Relaxed structures: amorphous SiO2/HfO2 with an oxide layer of 75% Al and 25% Be

Each slab has the added oxide between SiO2 below and HfO2 above. Learned potentials melted, quenched and relaxed it. DFT then relaxed only its middle, for up to 12 steps.

A slab (Al6Be2Hf24O107Si24), relaxed in r2SCAN:
163
Lattice="10.5 0 0 0 10.5 0 0 0 29" pbc="T T F"
O 4.485 0.013 5.131
O 4.401 7.62 5.194
O 4.502 2.638 5.678
Si 3.951 9.093 5.73
O 2.312 8.982 5.771
O 3.802 5.15 5.873
Si 5.057 1.201 6.128
O 6.688 1.162 6.293
O 2.048 3.235 6.506
Si 3.596 3.694 6.522
Si 4.222 6.594 6.475
O 0.42 6.954 6.908
Si 1.615 8.083 6.981
O 10.227 4.294 7.131
O 8.996 0.065 7.18
O 5.656 6.439 7.217
O 4.698 9.013 7.194
O 8.428 6.353 7.407
O 2.917 7.122 7.389
Si 7.608 0.792 7.609
O 4.47 0.941 7.646
Si 0.862 3.185 7.606
Si 9.959 5.845 7.647
O 0.477 1.61 7.789
O 0.916 9.347 7.782
Si 10.395 0.1 8.043
O 4.059 3.789 8.069
Si 6.963 6.134 8.109
Si 5.059 10.08 8.342
O 6.933 4.547 8.4
O 8.03 2.126 8.481
O 6.671 10.283 8.508
O 1.39 3.783 9.033
O 10.354 5.965 9.204
Si 7.15 3.214 9.319
O 6.87 6.906 9.532
Si 4.289 3.399 9.628
O 5.692 2.609 9.659
O 4.323 9.772 9.676
O 10.21 10.498 9.678
Si 0.787 4.931 9.998
O 4.454 4.849 10.386
O 1.846 9.089 10.411
O 3.253 2.508 10.493
O 3.756 7.429 10.575
O 7.818 3.374 10.789
O 1.963 5.643 10.809
Si 3.428 9.005 10.755
Si 0.695 10.102 10.919
O 10.342 4.306 11.105
Si 3.508 5.946 11.07
Si 7.147 7.07 11.12
O 8.219 8.285 11.28
O 1.455 0.898 11.514
Si 2.578 2.003 11.892
O 7.746 5.796 11.914
O 5.838 7.457 11.986
O 10.382 9.366 12.119
O 3.786 9.77 12.087
Si 7.912 3.089 12.362
O 1.656 3.171 12.579
Si 0.253 3.948 12.612
Si 9.039 8.627 12.62
O 7.733 1.5 12.658
O 3.686 5.824 12.741
O 3.662 1.804 13.043
O 9.35 3.35 13.092
O 6.936 3.89 13.441
Al 5.059 6.914 13.407
Be 4.264 9.665 13.463
O 0.679 5.137 13.611
O 9.206 7.29 13.573
O 8.192 9.625 13.595
Al 7.839 5.869 13.656
Si 8.399 0.694 13.907
O 3.956 8.151 13.946
Al 2.359 5.526 13.996
O 9.945 0.993 14.242
O 1.657 7.074 14.502
O 1.687 9.615 14.524
O 6.413 6.687 14.558
Al 3.88 1.573 14.744
Si 2.57 8.341 14.827
O 4.564 10.439 14.756
O 8.589 5.218 15.094
O 7.483 1.116 15.239
O 3.459 5.26 15.312
Hf 10.206 6.525 15.349
Hf 6.912 3.251 15.391
O 4.921 2.774 15.554
Hf 0.729 0.459 15.653
O 2.425 1.489 15.71
Al 6.979 7.402 16.174
O 6.465 9.1 16.162
O 0.644 5.103 16.255
O 3.305 8.409 16.269
Al 4.738 9.63 16.375
Be 7.451 10.354 16.352
O 8.72 7.486 16.469
O 6.147 4.62 16.62
O 9.27 10.131 16.606
O 8.238 3.201 16.948
Hf 4.112 4.389 16.861
O 0.743 7.804 16.933
O 0.185 1.975 16.97
O 4.528 0.632 17.375
O 2.475 3.388 17.454
O 1.754 10.228 17.577
Hf 0.37 3.895 17.686
O 7.114 0.545 17.832
O 6.603 6.713 17.817
Hf 8.968 1.352 17.908
Hf 9.685 8.523 17.997
Hf 2.788 1.457 18.105
Hf 7.644 4.804 18.129
O 4.644 8.803 18.111
Hf 2.384 8.488 18.195
O 3.906 5.618 18.634
O 9.454 5.595 18.687
O 9.457 2.891 19.078
O 9.553 10.349 19.112
Hf 5.617 10.448 19.108
Hf 5.201 7.177 19.25
O 6.548 3.927 19.387
O 1.163 4.377 19.438
O 0.789 8.316 19.406
O 1.461 1.49 19.628
O 3.994 2.869 19.57
O 3.726 0.279 19.795
O 6.384 8.827 19.94
O 8.968 7.939 19.95
O 3.433 7.958 20.155
Hf 2.887 4.566 20.422
Hf 0.2 2.827 20.661
Hf 10.312 6.354 20.717
Hf 5.537 2.949 20.93
O 6.155 6.535 20.901
Hf 10.199 9.708 20.93
O 6.374 0.757 21.016
O 1.829 6.127 21.16
Hf 2.733 1.036 21.395
O 9.923 4.461 21.442
O 9.881 1.293 21.538
Hf 7.595 8.079 21.477
O 1.981 2.964 21.568
O 7.403 3.168 21.733
O 4.615 4.588 21.67
O 1.447 10.091 21.699
O 0.361 8.002 21.947
Hf 2.452 8.16 21.951
O 8.537 9.759 22.094
O 4.449 1.779 22.219
O 8.659 6.501 22.183
Hf 5.489 10.344 22.633
Hf 8.171 1.417 22.654
Hf 5.256 6.301 22.693
O 3.569 9.893 22.651
O 6.054 8.372 22.803
Hf 8.295 4.544 22.868
O 3.502 7.033 23.195
O 6.641 5.303 23.667
O 6.729 0.725 23.823
O 8.893 2.888 23.772

A slab (Al6Be2Hf24O107Si24), relaxed in r2SCAN:
163
Lattice="10.5 0 0 0 10.5 0 0 0 28" pbc="T T F"
O 0.985 2.749 5.194
O 1.237 5.369 5.321
O 4.037 5.784 5.392
O 2.299 7.861 5.546
O 2.121 0.061 5.568
O 10.129 0.573 5.569
O 9.185 4.072 5.777
Si 1.067 1.28 5.903
Si 0.334 4.105 5.891
O 6.572 4.59 5.88
Si 2.515 6.272 5.869
O 6.233 7.219 5.94
O 8.583 8.67 5.873
O 7.373 2.01 5.956
Si 5.492 5.781 6.206
Si 7.741 3.559 6.407
Si 1.964 9.177 6.443
O 6.373 9.893 6.413
Si 9.562 9.841 6.481
Si 7.108 8.425 6.572
Si 7.122 0.737 6.971
O 0.416 9.106 6.993
O 8.574 0.166 7.498
O 1.441 1.63 7.472
O 0.587 4.054 7.492
O 2.531 6.176 7.486
O 5.068 5.57 7.766
O 2.905 9.26 7.769
O 3.155 3.699 8.037
O 7.752 3.458 8.063
O 7.347 8.009 8.132
O 6.284 1.317 8.227
Si 1.657 3.068 8.208
Si 3.575 5.255 8.321
Si 6.997 2.525 9.134
Si 2.29 9.114 9.274
O 9.608 7.396 9.438
Si 7.975 7.538 9.518
O 0.773 9.678 9.705
O 1.323 2.984 9.838
O 1.829 7.601 9.785
O 6.166 3.668 9.931
O 3.531 5.556 9.874
O 7.196 6.192 9.946
O 3.517 9.743 10.072
O 8.008 1.881 10.237
Si 0.322 8.146 10.207
O 7.746 8.781 10.482
Si 6.686 4.939 10.836
Si 3.746 5.28 11.447
Si 1.405 3.252 11.457
Si 4.091 10.117 11.505
O 5.641 9.749 11.602
O 5.355 5.246 11.691
Si 7.78 1.665 11.837
O 2.911 3.877 11.773
O 7.99 4.653 11.773
O 0.094 7.996 11.8
O 3.764 1.113 11.938
Si 7.172 9.306 11.877
O 0.156 4.234 11.987
O 6.332 2.213 12.217
O 8.001 0.144 12.252
O 1.235 1.949 12.432
O 3.137 6.396 12.372
O 3.332 9.123 12.598
Si 9.177 4.076 12.699
Be 2.657 7.716 12.729
O 8.883 2.447 12.782
O 7.389 8.25 13.01
Hf 4.73 2.247 13.315
Si 10.471 8.019 13.418
O 1.548 7.736 13.887
Si 1.525 1.653 14.018
O 10.034 9.471 13.972
O 4.822 4.002 14.117
O 9.464 6.963 14.089
O 8.981 4.398 14.304
Al 3.453 9.789 14.257
O 1.927 0.109 14.44
O 4.672 0.501 14.427
O 2.711 2.653 14.482
Al 8.002 8.163 14.648
O 0.154 1.7 14.904
O 6.878 1.716 14.942
O 3.878 8.312 15.142
Hf 8.706 2.36 15.236
Be 8.68 5.873 15.162
O 7.207 6.688 15.278
O 6.521 9.124 15.319
Al 6.072 0.286 15.483
Al 2.315 7.538 15.497
Hf 3.573 4.379 15.566
Al 5.612 7.534 15.664
Hf 0.03 10.109 15.85
O 4.768 5.976 16.025
O 2.112 5.934 16.065
O 9.076 8.585 16.074
O 8.994 0.693 16.569
O 1.451 8.598 16.562
O 9.155 5.903 16.78
O 8.578 3.289 16.86
O 4.777 3.748 17.045
O 5.423 0.532 17.126
O 2.231 3.729 17.088
O 1.662 0.583 17.218
O 5.561 7.751 17.469
Hf 8.919 7.786 17.861
Hf 5.431 5.693 17.974
Hf 1.619 5.503 18.057
Hf 5.552 2.373 18.213
O 10.151 9.451 18.234
Hf 1.601 2.312 18.251
Hf 8.733 4.617 18.255
Al 8.821 0.318 18.425
O 7.602 9.303 18.412
Hf 1.744 9.475 18.391
Hf 5.57 9.477 18.417
O 6.712 4.056 18.51
O 0.263 4.061 18.564
O 3.53 6.096 18.672
O 7.393 6.485 18.699
O 0.203 6.849 18.713
O 3.609 9.114 18.723
O 7.253 1.373 18.794
O 10.359 1.444 18.838
O 3.599 1.883 18.811
O 1.854 0.07 20.364
O 5.363 0.073 20.361
O 8.864 0.072 20.357
O 1.852 5.322 20.366
O 5.362 5.326 20.361
O 8.859 5.326 20.368
O 1.857 2.594 20.564
O 5.36 2.597 20.554
O 8.858 2.6 20.555
O 1.867 7.847 20.56
O 5.366 7.85 20.552
O 8.87 7.848 20.56
Hf 0.106 1.479 20.847
Hf 3.61 1.482 20.849
Hf 7.111 1.482 20.843
Hf 3.616 6.733 20.847
Hf 7.116 6.733 20.848
Hf 0.116 6.73 20.854
Hf 1.858 4.065 21.949
Hf 5.361 4.067 21.943
Hf 8.858 4.066 21.949
Hf 1.867 9.315 21.949
Hf 5.369 9.315 21.944
Hf 8.869 9.318 21.945
O 0.111 0.104 22.318
O 3.613 0.106 22.317
O 7.12 0.106 22.312
O 0.11 5.355 22.326
O 3.608 5.357 22.315
O 7.107 5.358 22.321
O 0.104 2.913 22.376
O 3.612 2.917 22.374
O 7.108 2.916 22.372
O 0.121 8.162 22.381
O 3.622 8.165 22.375
O 7.116 8.166 22.373

A slab (Al6Be2Hf24O107Si24), relaxed in r2SCAN:
163
Lattice="10.5 0 0 0 10.5 0 0 0 28" pbc="T T F"
O 5.09 1.649 5.217
O 2.459 2.173 5.232
O 3.092 10.142 5.199
O 7.808 2.2 5.482
O 2.63 7.328 5.506
Si 3.602 1.123 5.702
O 6.095 4.151 5.743
O 10.441 2.784 5.797
Si 6.279 2.517 5.934
O 2.141 4.635 5.89
O 9.418 0.23 5.96
O 0.182 6.115 5.952
Si 3.26 8.761 6.05
Si 1.507 3.139 6.129
Si 9.194 1.832 6.258
Si 1.749 6.162 6.282
O 4.846 8.746 6.273
O 8.343 5.433 6.389
O 9.32 8.074 6.517
Si 6.777 5.261 6.734
O 6.265 6.781 6.689
O 7.219 9.412 6.812
Si 9.443 6.507 6.888
Si 8.832 9.543 6.913
Si 6.088 8.315 7.179
O 3.617 1.126 7.333
O 6.202 2.205 7.532
O 2.619 8.9 7.527
O 1.699 2.822 7.724
O 8.988 1.961 7.883
O 1.749 6.509 7.89
O 6.53 4.688 8.234
Si 3.077 2.262 8.36
O 9.324 9.931 8.411
O 4.138 3.494 8.46
O 9.465 6.393 8.52
Si 5.746 3.326 8.611
Si 2.61 7.685 8.602
O 5.972 8.357 8.812
O 3.969 6.852 8.916
Si 9.026 0.854 9.055
O 10.247 4.098 9.813
O 10.286 1.338 9.917
O 2.849 1.757 9.854
Si 9.557 5.577 9.939
Si 5.052 7.641 9.915
O 1.888 8.256 9.948
O 7.697 0.873 9.975
O 6.229 3.008 10.111
O 8.05 5.333 10.546
Si 10.163 2.75 10.708
O 4.467 8.841 10.757
Si 7.276 2.107 10.95
O 5.787 6.553 10.881
O 10.31 6.4 11.079
Si 2.283 1.622 11.34
O 8.695 2.772 11.431
Si 1.588 8.932 11.386
O 2.259 10.467 11.48
O 0.964 2.516 11.641
Si 7.085 5.972 11.648
O 0.052 9.02 11.73
Be 3.771 9.552 11.85
Al 9.748 7.565 12.213
O 6.426 1.728 12.253
O 7.945 7.251 12.344
O 3.31 2.193 12.451
O 6.926 9.695 12.507
O 2.662 8.347 12.559
O 4.452 10.398 12.939
O 6.664 5.107 12.972
Si 6.067 0.398 13.052
Al 6.915 8.263 13.444
O 5.306 7.445 13.663
Si 3.149 3.027 13.834
O 10.321 7.451 13.845
O 4.218 4.185 13.94
O 1.616 3.442 14.041
Al 3.587 7.922 14.035
Al 5.157 5.637 14.214
Be 7.468 4.514 14.357
Al 4.192 0.323 14.69
O 5.907 0.642 14.651
O 7.865 3.046 14.752
O 7.735 8.742 14.878
O 8.798 5.518 14.959
O 3.372 1.861 15.083
O 3.531 6.483 15.104
Si 10.007 6.613 15.123
O 3.342 9.326 15.137
Al 0.881 4.02 15.431
O 6.368 5.318 15.443
O 0.798 5.734 15.595
Hf 8.314 2.239 16.396
O 10.158 3.303 16.427
O 9.392 0.407 16.514
O 9.4 7.412 16.465
O 2.164 3.977 16.749
Hf 8.053 9.339 16.657
Hf 7.801 5.841 16.78
O 1.427 0.551 16.92
Hf 2.725 6.059 16.935
O 1.382 7.696 16.875
O 6.963 0.585 16.996
O 6.829 7.587 17.069
Hf 2.524 9.328 17.096
Hf 2.779 2.069 17.19
O 7.406 3.872 17.309
O 3.979 0.243 17.353
O 3.743 7.864 17.743
O 4.451 5.466 17.881
O 4.439 2.538 18.113
O 9.457 5.597 18.233
Hf 10.432 0.435 18.344
Hf 5.638 0.659 18.444
Hf 0.072 3.868 18.414
Hf 0.035 7.41 18.368
O 9.355 9.137 18.407
Hf 5.776 3.991 18.487
Hf 5.489 7.384 18.499
O 9.442 2.21 18.563
O 1.479 5.798 18.787
O 1.549 2.323 18.851
O 1.425 9.312 18.902
O 6.316 9.272 18.928
O 6.757 5.794 18.95
O 6.711 2.232 19.07
O 0.251 0.517 20.562
O 5.5 0.511 20.573
O 0.246 4.012 20.562
O 5.496 4.006 20.575
O 0.248 7.514 20.564
O 5.497 7.502 20.575
O 2.78 0.511 20.757
O 8.028 0.509 20.767
O 2.776 4.015 20.76
O 8.023 4.006 20.775
O 2.778 7.514 20.759
O 8.026 7.509 20.77
Hf 1.662 2.263 21.041
Hf 1.661 5.763 21.043
Hf 1.663 9.263 21.044
Hf 6.912 2.257 21.062
Hf 6.911 5.758 21.062
Hf 6.915 9.259 21.057
Hf 4.246 0.51 22.154
Hf 9.504 0.51 22.152
Hf 4.245 4.011 22.156
Hf 9.503 4.008 22.154
Hf 4.245 7.51 22.156
Hf 9.502 7.51 22.154
O 0.299 2.263 22.519
O 5.542 2.257 22.534
O 0.298 5.761 22.52
O 5.542 5.755 22.534
O 0.297 9.265 22.518
O 5.541 9.259 22.525
O 3.099 2.262 22.57
O 8.356 2.256 22.587
O 3.099 5.764 22.575
O 8.357 5.761 22.584
O 3.098 9.261 22.578
O 8.355 9.261 22.584

A slab (Al6Be2Hf24O107Si24), relaxed in r2SCAN:
163
Lattice="10.5 0 0 0 10.5 0 0 0 28" pbc="T T F"
O 4.387 8.602 5.057
O 2.157 7.042 5.197
O 7.006 9.18 5.223
O 1.742 9.541 5.276
O 4.971 0.527 5.468
O 9.665 8.575 5.485
Si 2.89 8.423 5.633
Si 5.517 9.542 5.774
O 5.868 2.868 5.912
O 2.182 4.626 5.937
O 10.315 5.756 5.877
O 10.125 0.453 6.005
O 7.888 6.806 5.981
O 8.047 4.34 6.082
Si 8.16 8.385 6.056
Si 0.329 9.527 6.095
O 3.144 2.26 6.22
Si 1.388 6 6.175
Si 4.702 1.822 6.379
O 0.4 2.81 6.396
Si 8.85 5.644 6.546
Si 1.938 3.24 6.7
Si 7.188 3.207 6.804
Si 9.874 1.693 6.977
O 8.286 2.009 6.959
O 3.113 8.473 7.25
O 5.635 9.435 7.388
O 0.643 9.047 7.633
O 1.496 6.551 7.706
O 8.072 8.752 7.651
O 4.987 1.571 7.971
O 8.966 5.626 8.169
Si 1.843 8.073 8.174
O 1.97 3.516 8.285
O 6.578 3.609 8.274
O 10.328 1.296 8.462
Si 6.776 9.222 8.514
Si 5.423 2.763 9.036
O 6.317 7.898 9.337
O 4.205 3.68 9.517
Si 9.417 4.878 9.546
O 6.963 10.408 9.564
O 9.247 3.229 9.7
O 0.512 5.087 9.65
O 2.025 8.235 9.73
Si 1.746 4.062 9.764
Si 10.301 2.012 9.919
O 6.108 2.202 10.358
Be 4.272 4.858 10.444
O 1.229 2.671 10.486
O 5.272 5.875 10.732
Si 5.726 7.39 10.748
O 2.659 4.989 10.839
Si 6.595 0.781 10.907
O 8.793 5.502 10.887
O 4.368 8.29 11.03
Si 2.798 8.447 11.115
O 10.319 0.889 11.161
O 2.555 10.013 11.582
O 7.978 0.983 11.671
O 5.412 0.24 11.833
O 6.804 7.719 11.88
O 2.128 7.382 12.133
Al 1.366 0.737 12.154
Si 2.028 5.754 12.25
O 0.501 5.305 12.405
Si 9.358 5.369 12.424
Al 3.93 0.249 12.643
Si 9.18 0.342 12.594
O 8.677 9.309 12.775
O 2.724 1.65 12.899
O 8.879 3.982 13.084
Si 7.835 7.953 13.095
O 8.893 6.705 13.17
O 0.276 0.039 13.319
O 3.019 5.277 13.386
O 6.604 2.724 13.706
O 8.991 1.415 13.881
Si 8.151 2.876 14.047
O 3.806 9.826 14.064
Al 2.639 2.497 14.526
O 7.062 8.031 14.467
Be 5.635 2.368 14.8
O 4.241 3.031 15.051
O 1.753 3.89 15.286
O 4.501 7.106 15.313
Hf 3.232 5.322 15.393
Hf 3.05 8.621 15.363
Hf 10.452 0.329 15.479
O 1.659 1.436 15.473
O 8.418 3.128 15.594
Al 6.085 7.66 15.828
O 1.054 9.207 15.836
O 5.907 1.381 15.962
O 2.108 6.81 16.047
O 8.741 9.981 16.117
Al 7.138 0.196 16.457
O 6.407 9.131 16.829
O 6.894 6.598 16.974
O 10.262 1.645 17.14
Hf 1.328 2.949 17.181
O 3.423 4.322 17.169
O 3.289 9.168 17.187
O 10.173 4.261 17.33
O 6.566 3.777 17.434
Hf 4.848 2.626 17.523
Hf 8.514 2.836 17.547
O 10.029 7.381 17.55
Hf 1.348 8.101 17.687
Hf 8.16 8.056 17.716
O 2.903 1.725 17.86
O 7.562 1.054 17.993
Hf 6.536 5.365 18.744
O 4.834 6.405 18.728
O 5.169 1.136 18.772
O 1.56 6.474 18.831
Hf 3.423 10.428 18.843
Hf 10.114 5.507 18.861
Hf 3.246 5.302 18.952
O 8.274 6.483 19.06
O 1.463 3.904 19.16
O 7.952 9.245 19.22
O 1.619 9.338 19.193
Al 6.522 10.438 19.159
O 4.833 3.87 19.295
O 8.488 3.957 19.26
O 5.021 9.315 19.362
O 3.161 5.172 20.948
O 6.663 5.168 20.948
O 10.161 5.171 20.947
O 3.168 10.417 20.944
O 6.662 10.421 20.946
O 10.169 10.422 20.943
O 3.164 2.644 21.134
O 6.659 2.643 21.139
O 10.162 2.646 21.141
O 3.162 7.892 21.144
O 6.666 7.89 21.136
O 10.158 7.895 21.142
Hf 1.412 3.761 21.427
Hf 4.911 3.763 21.429
Hf 8.41 3.761 21.429
Hf 1.411 9.008 21.426
Hf 4.915 9.009 21.428
Hf 8.411 9.011 21.427
Hf 3.164 1.173 22.525
Hf 6.661 1.175 22.53
Hf 10.163 1.173 22.527
Hf 3.159 6.423 22.534
Hf 6.662 6.425 22.531
Hf 10.157 6.423 22.532
O 1.409 5.127 22.903
O 4.909 5.131 22.904
O 8.409 5.131 22.902
O 1.416 10.377 22.898
O 4.915 10.38 22.9
O 8.416 10.384 22.895
O 1.416 2.319 22.95
O 4.91 2.324 22.957
O 8.41 2.324 22.956
O 1.405 7.569 22.956
O 4.915 7.572 22.955
O 8.408 7.575 22.962

A slab (Al6Be2Hf24O107Si24), relaxed in r2SCAN:
163
Lattice="10.5 0 0 0 10.5 0 0 0 28" pbc="T T F"
O 1.002 2.716 5.13
O 2.104 0.169 5.193
O 9.487 4.816 5.248
O 2.278 7.878 5.152
O 1.642 5.239 5.259
O 3.65 2.209 5.396
O 10.461 9.365 5.455
Si 2.14 1.703 5.745
Si 0.465 4.179 5.673
Si 1.547 9.244 5.734
O 4.192 6.049 5.838
O 9.032 7.354 5.838
O 7.857 9.764 5.801
O 6.905 5.936 5.896
Si 2.596 6.413 5.857
O 5.622 3.816 5.995
Si 8.516 5.862 6.109
O 6.033 1.217 6.167
Si 4.952 2.414 6.343
Si 9.152 8.893 6.267
Si 5.515 5.344 6.51
Si 6.982 0.121 6.869
O 0.287 3.91 7.263
O 1.738 9.137 7.338
O 2.01 1.713 7.381
O 2.138 6.531 7.412
O 8.753 5.523 7.673
O 6.092 9.52 7.699
O 8.085 0.843 7.853
O 4.447 2.524 7.894
O 9.304 9.105 7.902
O 5.449 5.414 8.146
Si 2.284 7.912 8.235
O 3.814 0.083 8.261
Si 3.244 1.565 8.423
Si 9.769 4.477 8.363
O 3.886 8.082 8.483
Si 4.805 9.402 8.67
Si 8.933 10.358 8.872
O 9.016 3.316 9.188
O 0.089 5.36 9.451
O 1.56 7.785 9.648
O 10.294 0.199 9.739
Si 5.503 5.097 9.749
O 2.536 1.94 9.811
O 7.87 10.184 10.077
O 6.972 4.566 10.203
O 5.172 9.444 10.233
O 4.491 3.958 10.289
Si 8.225 3.626 10.586
O 5.068 6.412 10.6
O 5.066 1.481 10.74
Si 0.196 5.034 11.025
O 7.921 2.167 11.199
Si 1.966 2.398 11.25
O 1.171 3.784 11.211
Si 1.577 7.722 11.243
Si 0.127 0 11.343
Si 5.136 0.009 11.454
Si 7.87 0.561 11.458
Si 4.652 2.87 11.484
O 9.216 4.542 11.538
O 0.798 6.381 11.742
O 0.831 9.081 11.718
O 1.056 1.208 11.829
O 3.13 7.838 11.845
Si 4.577 6.906 12.063
O 6.57 0.032 12.223
O 9.245 0.098 12.213
O 3.219 2.663 12.215
O 3.956 10.298 12.476
O 5.671 3.235 12.651
O 5.754 7.778 12.74
Be 3.128 9.194 13.007
O 4.063 5.772 13.082
O 7.535 1.559 14.182
Al 6.772 7.712 14.169
O 2.452 8.895 14.256
O 8.39 6.855 14.441
Hf 6.221 2.921 14.493
O 7.275 4.438 14.636
O 7.691 9.174 14.672
Al 4.254 5.758 14.793
Al 8.38 0.308 14.922
Al 8.729 5.209 15.045
O 9.928 3.898 15.08
Al 9.275 8.287 15.143
O 5.635 6.852 15.231
O 9.979 9.987 15.195
O 0.259 7.193 15.415
Al 1.949 7.851 15.443
O 4.596 4.124 15.489
O 3.195 6.678 15.919
O 8.665 1.145 16.6
O 6.159 2.146 16.795
Hf 10.225 3.426 16.884
O 9.022 5.412 16.884
O 1.398 8.702 17.038
O 0.825 1.645 17.127
O 9.226 8.449 17.072
O 1.029 4.984 17.23
O 6.456 5.247 17.234
Hf 5.294 7.01 17.24
O 6.604 8.495 17.163
Hf 10.178 10.378 17.225
Hf 5.092 3.744 17.428
Hf 10.45 6.793 17.456
O 3.329 3.116 18.186
O 4.109 5.533 18.221
Hf 7.455 1.591 18.331
O 8.734 3.259 18.314
O 4.245 8.453 18.25
O 3.49 0.187 18.548
Be 4.833 9.913 18.483
Hf 2.11 1.635 18.713
Hf 2.334 4.937 18.738
Hf 7.778 5.152 18.681
Hf 7.786 8.552 18.681
Hf 2.393 8.828 18.74
O 8.756 10.413 18.732
O 9.037 6.811 18.986
O 6.305 3.37 19.144
O 1.388 6.893 19.05
O 0.974 10.334 19.114
O 6.174 10.391 19.081
O 6.431 6.871 19.182
O 1.031 3.345 19.25
O 2.245 1.622 20.821
O 7.492 1.618 20.809
O 2.249 5.12 20.828
O 7.495 5.125 20.811
O 2.246 8.615 20.821
O 7.494 8.617 20.816
O 4.966 1.611 21.009
O 10.221 1.621 21.011
O 4.971 5.114 21.018
O 10.222 5.117 21.015
O 4.969 8.611 21.015
O 10.22 8.619 21.009
Hf 0.839 3.369 21.309
Hf 6.082 3.363 21.293
Hf 0.84 6.868 21.306
Hf 6.088 6.864 21.303
Hf 0.837 10.368 21.3
Hf 6.083 10.364 21.298
Hf 3.502 1.61 22.406
Hf 8.749 1.618 22.395
Hf 3.505 5.111 22.411
Hf 8.749 5.117 22.398
Hf 3.501 8.61 22.406
Hf 8.752 8.618 22.398
O 2.21 3.363 22.784
O 4.653 3.358 22.828
O 7.457 3.37 22.76
O 9.897 3.367 22.83
O 2.209 6.87 22.783
O 4.653 6.86 22.833
O 7.459 6.869 22.777
O 9.899 6.87 22.824
O 2.21 10.367 22.772
O 4.652 10.36 22.831
O 7.457 10.374 22.767
O 9.899 10.368 22.823

A slab (Al6Be2Hf24O107Si24), relaxed in r2SCAN:
163
Lattice="10.5 0 0 0 10.5 0 0 0 28" pbc="T T F"
O 3.56 4.599 5.132
O 1.228 3.155 5.335
O 6.222 5.467 5.386
O 5.62 2.829 5.458
O 1.014 5.761 5.485
O 0.452 0.403 5.729
O 6.392 0.08 5.843
Si 5.069 4.354 5.779
Si 2.032 4.522 5.784
O 8.871 6.285 5.8
O 6.923 8.059 5.907
O 0.21 8.219 5.99
Si 7.275 6.494 6.141
Si 0.953 1.858 6.296
Si 10.4 6.647 6.286
Si 6.131 1.59 6.41
Si 7.186 9.444 6.722
Si 10.399 9.663 6.662
O 8.786 9.761 6.833
O 2.431 1.623 6.905
O 7.603 1.926 6.969
O 10.278 2.245 7.35
O 4.848 4.446 7.385
O 2.263 4.556 7.396
O 5.017 1.381 7.564
O 8.531 4.134 7.725
O 7.056 6.276 7.733
Si 8.781 2.547 7.857
O 0.083 6.417 7.896
Si 3.51 1.493 8.098
O 0.661 9.747 8.108
O 6.623 9.384 8.257
Si 3.548 4.322 8.355
O 4.366 8.173 8.518
Si 7.683 5.137 8.664
O 3.064 0.186 8.907
O 3.448 2.837 9.002
Si 5.801 8.491 9.283
O 8.476 2.152 9.421
Si 10.268 6.239 9.444
Si 3.514 9.241 9.432
O 3.636 5.333 9.619
Si 0.679 9.104 9.625
O 6.632 4.489 9.703
O 8.746 5.797 9.691
O 0.708 5.069 10.027
O 10.351 7.766 9.958
O 2.188 8.609 10.012
O 6.755 7.608 10.135
O 4.856 9.45 10.399
O 0.193 10.253 10.613
O 6.645 0.753 10.894
Si 7.81 1.822 10.862
Si 6.553 4.6 11.338
Si 3.756 5.329 11.26
Si 0.817 4.617 11.6
O 4.995 4.32 11.676
Al 7.509 7.701 11.73
O 8.959 1.216 11.836
O 7.37 3.182 11.811
O 8.727 8.988 11.78
O 4.166 6.744 11.896
Al 5.666 10.17 11.871
Si 9.726 10.211 11.928
O 0.391 3.137 11.964
O 2.389 4.828 11.962
O 7.073 5.932 12.106
O 10.329 5.756 12.275
O 6.229 8.631 12.602
O 4.579 0.616 12.789
O 0.069 0.181 13.223
Al 10.347 1.982 13.178
Be 7.517 2.663 13.528
Si 10.306 6.577 13.672
Hf 5.089 7.15 13.652
O 1.023 7.63 13.674
O 8.925 7.447 13.865
Si 4.741 1.627 14.013
O 8.951 2.834 14.006
O 3.74 2.958 13.98
O 6.294 2.056 14.175
O 3.991 8.554 14.387
O 0.912 2.375 14.635
Be 3.672 4.294 14.789
O 0.016 5.485 14.828
O 4.104 5.74 14.79
O 6.695 6.876 14.936
Hf 2.192 8.324 15.041
Si 7.938 7.917 15.113
O 3.831 0.948 15.284
Al 2.528 2.272 15.292
O 7.526 9.475 15.258
Hf 10.056 3.735 15.545
O 2.86 3.877 16.113
O 1.341 9.505 16.361
O 8.474 4.378 16.548
O 8.625 7.342 16.504
O 2.377 7.083 16.562
O 9.238 1.843 16.683
O 5.584 4.501 16.777
Hf 7.275 0.279 16.864
O 2.131 1.506 16.945
O 5.564 1.486 16.984
Hf 3.936 5.765 17.046
Al 3.913 0.727 17.216
Hf 7.155 5.822 17.176
O 5.481 7.061 17.243
Hf 0.238 0.472 17.327
O 9.021 9.926 17.415
O 0.39 3.922 17.466
O 3.767 9.56 17.87
O 6.484 9.488 18.003
Hf 2.095 3.144 18.271
Hf 5.594 3.107 18.287
Hf 8.928 3.159 18.288
Hf 1.998 8.33 18.261
Hf 9.213 8.178 18.353
Al 5.152 8.408 18.427
O 3.7 4.387 18.532
O 3.812 1.813 18.729
O 7.419 1.771 18.667
O 7.251 4.333 18.685
O 0.351 7.06 18.684
O 0.302 1.864 18.832
O 7.619 6.961 18.805
O 3.684 7.156 18.806
O 0.525 9.632 18.773
O 2.062 2.976 20.41
O 5.564 2.98 20.407
O 9.056 2.982 20.411
O 2.078 8.225 20.403
O 5.571 8.229 20.403
O 9.064 8.23 20.409
O 2.067 0.45 20.599
O 5.571 0.453 20.598
O 9.069 0.452 20.601
O 2.07 5.698 20.602
O 5.57 5.7 20.605
O 9.07 5.704 20.613
Hf 0.318 1.566 20.892
Hf 3.818 1.567 20.887
Hf 7.318 1.572 20.89
Hf 0.322 6.813 20.892
Hf 3.822 6.816 20.889
Hf 7.318 6.819 20.895
Hf 2.068 4.23 21.995
Hf 5.567 4.23 21.995
Hf 9.066 4.231 21.999
Hf 2.072 9.478 21.988
Hf 5.571 9.481 21.987
Hf 9.069 9.483 21.993
O 0.32 0.125 22.418
O 3.819 0.129 22.413
O 7.321 0.132 22.415
O 0.312 2.934 22.365
O 3.817 2.936 22.362
O 7.311 2.938 22.368
O 0.322 5.376 22.425
O 3.816 5.38 22.42
O 7.317 5.381 22.424
O 0.327 8.184 22.359
O 3.826 8.187 22.36
O 7.316 8.189 22.367
